Relaxed structures from a DFT study of a vacancy of Ga in free-standing monolayer GaTe

They can include metastable forms and reference structures, such as a clean host or a free molecule. Learned potentials proposed many of the starting structures, and made any amorphous part.

A slab (Ga71Te72, net moment 1 μB), relaxed in rev-vdW-DF2:
143
Lattice="24.6431 0 0 -12.3216 21.3416 0 0 0 21" pbc="T T F"
Te 0 2.472 7.77
Te -2.092 6.035 7.793
Te 2.092 6.034 7.796
Te 4.181 2.317 7.91
Te 20.462 2.317 7.907
Te 0 9.551 7.93
Te 8.233 2.361 8.022
Te 12.321 2.369 8.031
Te 16.409 2.36 8.02
Te 6.186 5.937 7.975
Te 10.277 5.931 8.024
Te 14.366 5.931 8.023
Te 18.457 5.938 7.973
Te -4.138 9.536 7.983
Te 4.138 9.535 7.984
Te 8.231 9.51 8.029
Te 16.411 9.51 8.028
Te -2.066 13.081 8.015
Te 2.067 13.081 8.015
Te 0 16.615 8.045
Te 2.059 20.156 8.05
Te 12.321 9.505 8.051
Te -6.193 13.091 8.062
Te 6.193 13.091 8.062
Te 10.282 13.08 8.099
Te 14.361 13.081 8.099
Te -4.135 16.621 8.077
Te 4.135 16.621 8.076
Te -8.273 16.674 8.139
Te 8.273 16.674 8.139
Te -6.186 20.146 8.072
Te 6.186 20.146 8.07
Te -2.06 20.156 8.05
Te 12.322 16.654 8.171
Te -10.384 20.275 8.403
Te 10.384 20.275 8.401
Ga 2.107 3.644 8.997
Ga 22.535 3.645 8.995
Ga -0.001 7.135 9.112
Ga 6.158 3.56 9.247
Ga 18.484 3.56 9.244
Ga -4.11 7.135 9.203
Ga 4.11 7.136 9.205
Ga -2.059 10.691 9.25
Ga 8.203 -0.001 9.323
Ga 12.321 0.002 9.318
Ga 16.44 -0.001 9.322
Ga 10.271 3.558 9.305
Ga 14.372 3.558 9.305
Ga 8.22 7.125 9.285
Ga 12.321 7.122 9.311
Ga 16.423 7.125 9.284
Ga -6.178 10.698 9.302
Ga 2.058 10.691 9.25
Ga 6.178 10.698 9.303
Ga 10.271 10.687 9.337
Ga 14.372 10.687 9.337
Ga -4.115 14.241 9.329
Ga 0 14.237 9.304
Ga 4.115 14.241 9.329
Ga -2.057 17.789 9.331
Ga 2.057 17.789 9.331
Ga 4.159 0.053 9.407
Ga 20.484 0.054 9.404
Ga -8.234 14.271 9.376
Ga 8.234 14.271 9.376
Ga 12.322 14.261 9.408
Ga -6.175 17.8 9.39
Ga 6.175 17.8 9.389
Ga -0.001 0.447 9.526
Ga 10.302 17.798 9.535
Ga 14.342 17.798 9.538
Ga 2.049 3.481 11.443
Ga 22.594 3.483 11.44
Ga 0 7.084 11.571
Ga 6.126 3.537 11.708
Ga 18.515 3.538 11.705
Ga -4.066 7.05 11.663
Ga 4.067 7.05 11.665
Ga 8.204 7.105 11.742
Ga 16.439 7.105 11.74
Ga -2.047 10.651 11.706
Ga 2.047 10.652 11.707
Ga 12.322 0.001 11.776
Ga 10.26 3.553 11.762
Ga 14.382 3.553 11.762
Ga 12.321 7.108 11.769
Ga 6.146 10.64 11.76
Ga 18.497 10.64 11.759
Ga 10.262 10.661 11.794
Ga 14.381 10.661 11.794
Ga -8.204 14.222 11.836
Ga -4.102 14.215 11.786
Ga 0 14.215 11.762
Ga 4.102 14.216 11.786
Ga 8.205 14.222 11.836
Ga -2.053 17.78 11.788
Ga 2.053 17.78 11.788
Ga 6.172 17.787 11.849
Ga -4.129 21.33 11.783
Ga 4.13 21.331 11.782
Ga 12.322 14.23 11.867
Ga -6.172 17.787 11.85
Ga -8.27 21.308 11.86
Ga 8.269 21.31 11.857
Te -0.003 1.726 11.981
Ga -10.27 17.784 11.99
Ga 10.271 17.784 11.987
Te -1.973 5.794 12.851
Te 1.972 5.794 12.851
Te 0 9.41 12.936
Te 4.013 2.419 12.966
Te 8.18 2.378 13.023
Te 12.321 2.374 13.048
Te 16.463 2.379 13.022
Te 20.628 2.421 12.963
Te 6.123 5.911 12.975
Te 10.254 5.924 13.035
Te 14.389 5.923 13.035
Te 18.52 5.911 12.973
Te -4.068 9.412 12.977
Te 4.068 9.412 12.978
Te 8.196 9.459 13.045
Te 16.447 9.459 13.045
Te -2.042 13.001 13.031
Te 2.042 13.002 13.031
Te 12.322 9.468 13.062
Te -6.133 12.998 13.066
Te 6.134 12.999 13.066
Te 10.255 13.012 13.102
Te 14.389 13.012 13.102
Te -4.09 16.583 13.079
Te 0 16.582 13.059
Te 4.091 16.583 13.079
Te -10.305 20.155 13.127
Te -6.159 20.162 13.121
Te -2.056 20.157 13.059
Te 2.057 20.157 13.058
Te 6.159 20.163 13.119
Te 10.304 20.156 13.125
Te 12.321 16.547 13.23
Te -8.17 16.557 13.169
Te 8.171 16.558 13.169

A slab (Ga71Te72, charge -1), relaxed in rev-vdW-DF2:
143
Lattice="24.6431 0 0 -12.3216 21.3416 0 0 0 21" pbc="T T F"
Te -0.001 2.451 7.807
Te -2.091 6.011 7.786
Te 2.09 6.013 7.783
Te 4.181 2.305 7.901
Te 20.463 2.304 7.907
Te 6.186 5.935 7.946
Te 18.457 5.934 7.949
Te 0 9.53 7.906
Te 8.234 2.36 7.987
Te 12.322 2.37 7.987
Te 16.411 2.359 7.99
Te 10.278 5.937 7.985
Te 14.366 5.936 7.986
Te -4.138 9.524 7.956
Te 4.138 9.525 7.955
Te 8.234 9.518 7.995
Te 12.322 9.517 8.018
Te 16.409 9.517 7.996
Te -6.194 13.091 8.031
Te -2.067 13.07 7.982
Te 2.067 13.071 7.982
Te 6.194 13.092 8.031
Te -4.138 16.617 8.049
Te 0 16.607 8.01
Te -6.188 20.145 8.049
Te -2.058 20.15 8.004
Te 2.059 20.15 8.006
Te 10.285 13.099 8.078
Te 14.358 13.098 8.078
Te 4.139 16.618 8.05
Te -8.275 16.685 8.125
Te 8.275 16.686 8.127
Te 6.189 20.146 8.054
Te 12.321 16.682 8.161
Te -10.374 20.288 8.421
Te 10.374 20.288 8.428
Ga 2.116 3.628 9.014
Ga 22.528 3.628 9.018
Ga 0 7.113 9.098
Ga 6.157 3.554 9.22
Ga 18.486 3.554 9.224
Ga -4.106 7.124 9.181
Ga 4.106 7.124 9.179
Ga 8.22 7.13 9.246
Ga 16.423 7.13 9.248
Ga -2.057 10.681 9.217
Ga 2.057 10.681 9.217
Ga 12.322 -0.001 9.27
Ga 10.272 3.559 9.262
Ga 14.372 3.559 9.263
Ga 12.322 7.13 9.27
Ga -6.176 10.699 9.269
Ga 6.176 10.699 9.268
Ga 10.272 10.703 9.303
Ga 14.371 10.703 9.304
Ga -4.113 14.238 9.296
Ga 0 14.229 9.266
Ga 4.113 14.238 9.297
Ga -2.057 17.787 9.294
Ga 2.058 17.787 9.295
Ga -4.115 21.335 9.287
Ga 4.115 21.335 9.29
Ga 4.177 0.054 9.439
Ga 20.466 0.054 9.448
Ga -8.23 14.283 9.353
Ga 8.23 14.284 9.353
Ga 12.322 14.293 9.389
Ga -6.175 17.804 9.374
Ga 6.175 17.804 9.377
Ga 0.002 0.421 9.579
Ga 10.302 17.807 9.561
Ga 14.341 17.808 9.557
Ga 2.039 3.44 11.456
Ga 22.603 3.441 11.46
Ga -4.063 7.035 11.641
Ga 4.063 7.035 11.639
Ga 0 7.059 11.558
Ga 6.129 3.53 11.68
Ga 18.514 3.531 11.684
Ga 10.262 3.554 11.718
Ga 14.381 3.554 11.719
Ga 8.205 7.113 11.702
Ga 12.321 7.119 11.727
Ga 16.437 7.113 11.704
Ga -6.142 10.64 11.725
Ga -2.045 10.639 11.673
Ga 2.045 10.639 11.673
Ga 6.142 10.64 11.724
Ga 0 14.205 11.724
Ga -4.105 21.317 11.745
Ga 0 21.336 11.726
Ga 4.105 21.317 11.748
Ga 10.264 10.683 11.759
Ga 14.379 10.683 11.76
Ga -8.193 14.239 11.811
Ga -4.098 14.209 11.752
Ga 4.097 14.209 11.753
Ga 8.193 14.239 11.811
Ga 12.322 14.283 11.849
Ga -6.163 17.788 11.835
Ga -2.05 17.775 11.751
Ga 2.05 17.775 11.752
Ga 6.163 17.788 11.838
Ga -8.232 21.277 11.894
Ga 8.232 21.277 11.903
Te -0.001 1.716 12.022
Ga -10.256 17.857 12.009
Ga 10.256 17.857 12.013
Te -1.979 5.786 12.839
Te 1.98 5.785 12.836
Te 6.137 5.914 12.937
Te 18.506 5.915 12.94
Te -4.069 9.405 12.941
Te 0 9.399 12.902
Te 4.069 9.404 12.94
Te 4.046 2.42 12.955
Te 8.196 2.376 12.977
Te 12.321 2.373 12.996
Te 16.446 2.377 12.98
Te 20.597 2.421 12.961
Te 10.258 5.928 12.988
Te 14.384 5.929 12.989
Te 8.201 9.468 13.003
Te 12.321 9.479 13.021
Te 16.442 9.468 13.004
Te -6.128 12.991 13.031
Te -2.039 12.99 12.991
Te 2.039 12.989 12.991
Te 6.128 12.99 13.031
Te -4.077 16.571 13.043
Te -0.001 16.571 13.014
Te 4.076 16.571 13.045
Te -2.035 20.155 13.015
Te 2.033 20.155 13.016
Te 10.256 13.031 13.066
Te 14.387 13.031 13.066
Te -8.163 16.558 13.144
Te 8.163 16.556 13.145
Te -10.256 20.201 13.134
Te -6.092 20.16 13.102
Te 6.089 20.159 13.107
Te 10.252 20.198 13.146
Te 12.322 16.588 13.217

A slab (Ga71Te72, charge -2, net moment 1 μB), relaxed in rev-vdW-DF2:
143
Lattice="24.6431 0 0 -12.3216 21.3416 0 0 0 21" pbc="T T F"
Te 4.094 2.364 7.973
Te 8.206 2.366 8.01
Te 12.322 2.371 8.001
Te 16.438 2.366 8.012
Te 20.549 2.363 7.975
Te -2.049 5.932 7.969
Te 2.049 5.932 7.97
Te 6.153 5.923 8.011
Te 10.265 5.926 8.005
Te 14.378 5.926 8.005
Te 18.491 5.922 8.011
Te -4.109 9.484 8
Te 0 9.481 8.007
Te 4.109 9.484 8.001
Te 8.215 9.485 8.001
Te 12.322 9.489 8.005
Te 16.429 9.485 8
Te -6.162 13.041 8
Te -2.053 13.042 7.995
Te 2.054 13.042 7.996
Te 6.163 13.041 8.001
Te 10.269 13.052 8.011
Te 14.375 13.052 8.011
Te -8.209 16.601 7.969
Te -4.11 16.601 8.007
Te 0.001 16.598 7.995
Te 4.111 16.601 8.008
Te 8.21 16.602 7.972
Te 12.321 16.614 7.974
Te -6.159 20.15 7.969
Te -2.053 20.158 8
Te 2.054 20.158 8.001
Te 6.161 20.15 7.972
Te 0 2.221 8.238
Te -10.397 20.231 8.237
Te 10.399 20.231 8.244
Ga -2.027 3.549 9.27
Ga 2.027 3.549 9.271
Ga 6.115 3.53 9.272
Ga 10.259 3.547 9.275
Ga 14.385 3.547 9.276
Ga 18.528 3.53 9.272
Ga -4.077 7.1 9.27
Ga 0 7.086 9.267
Ga 4.077 7.1 9.271
Ga 8.202 7.111 9.275
Ga 12.322 7.114 9.275
Ga 16.442 7.11 9.275
Ga -6.157 10.673 9.272
Ga -2.054 10.669 9.27
Ga 2.054 10.669 9.271
Ga 6.158 10.673 9.273
Ga 10.265 10.684 9.276
Ga 14.379 10.684 9.275
Ga -4.109 14.228 9.27
Ga 0 14.228 9.269
Ga 4.109 14.228 9.271
Ga -8.211 14.26 9.27
Ga 8.211 14.26 9.272
Ga 12.322 14.281 9.272
Ga -10.262 17.812 9.269
Ga -6.184 17.798 9.266
Ga -2.055 17.786 9.27
Ga 2.055 17.786 9.271
Ga 6.185 17.798 9.268
Ga 10.262 17.811 9.274
Ga -8.234 21.323 9.27
Ga -4.133 21.322 9.27
Ga 0 21.337 9.274
Ga 4.134 21.322 9.272
Ga 8.235 21.323 9.274
Ga 0 0 10.506
Ga -2.028 3.549 11.726
Ga 2.028 3.549 11.726
Ga 6.115 3.53 11.731
Ga 10.258 3.547 11.731
Ga 14.385 3.547 11.732
Ga 18.528 3.53 11.732
Ga -4.077 7.1 11.73
Ga 0 7.087 11.731
Ga 4.077 7.1 11.731
Ga 8.201 7.11 11.731
Ga 12.322 7.114 11.733
Ga 16.442 7.11 11.731
Ga -6.157 10.673 11.729
Ga -2.053 10.669 11.727
Ga 2.054 10.669 11.728
Ga 6.157 10.672 11.73
Ga 10.264 10.684 11.732
Ga 14.379 10.684 11.731
Ga -4.109 14.228 11.727
Ga 0 14.228 11.727
Ga 4.109 14.228 11.728
Ga -8.211 14.26 11.73
Ga 8.211 14.26 11.732
Ga 12.322 14.28 11.732
Ga -10.262 17.81 11.725
Ga -6.184 17.798 11.73
Ga -2.055 17.786 11.727
Ga 2.055 17.786 11.728
Ga 6.185 17.798 11.732
Ga 10.262 17.811 11.729
Ga -8.234 21.323 11.726
Ga -4.134 21.322 11.73
Ga 0 21.337 11.73
Ga 4.134 21.322 11.732
Ga 8.235 21.323 11.729
Te 0 2.221 12.757
Te -10.399 20.231 12.756
Te 10.398 20.23 12.762
Te 4.093 2.363 13.026
Te 8.204 2.365 12.993
Te 12.321 2.37 13.005
Te 16.439 2.366 12.994
Te 20.55 2.364 13.027
Te -2.048 5.931 13.029
Te 2.048 5.931 13.029
Te 6.151 5.922 12.993
Te 10.264 5.926 13.002
Te 14.379 5.926 13.002
Te 18.493 5.923 12.993
Te -4.107 9.485 12.999
Te 0 9.481 12.991
Te 4.108 9.484 13
Te 8.213 9.485 13.005
Te 12.322 9.489 13.002
Te 16.43 9.486 13.004
Te -6.161 13.042 12.999
Te -2.053 13.042 13.001
Te 2.053 13.042 13.002
Te 6.161 13.041 13
Te 10.268 13.053 12.994
Te 14.376 13.053 12.993
Te -8.209 16.602 13.028
Te -4.111 16.601 12.99
Te 0 16.598 13.002
Te 4.11 16.601 12.991
Te 8.209 16.601 13.031
Te 12.323 16.615 13.027
Te -6.161 20.149 13.029
Te 6.161 20.149 13.031
Te -2.054 20.156 13
Te 2.054 20.156 13.001
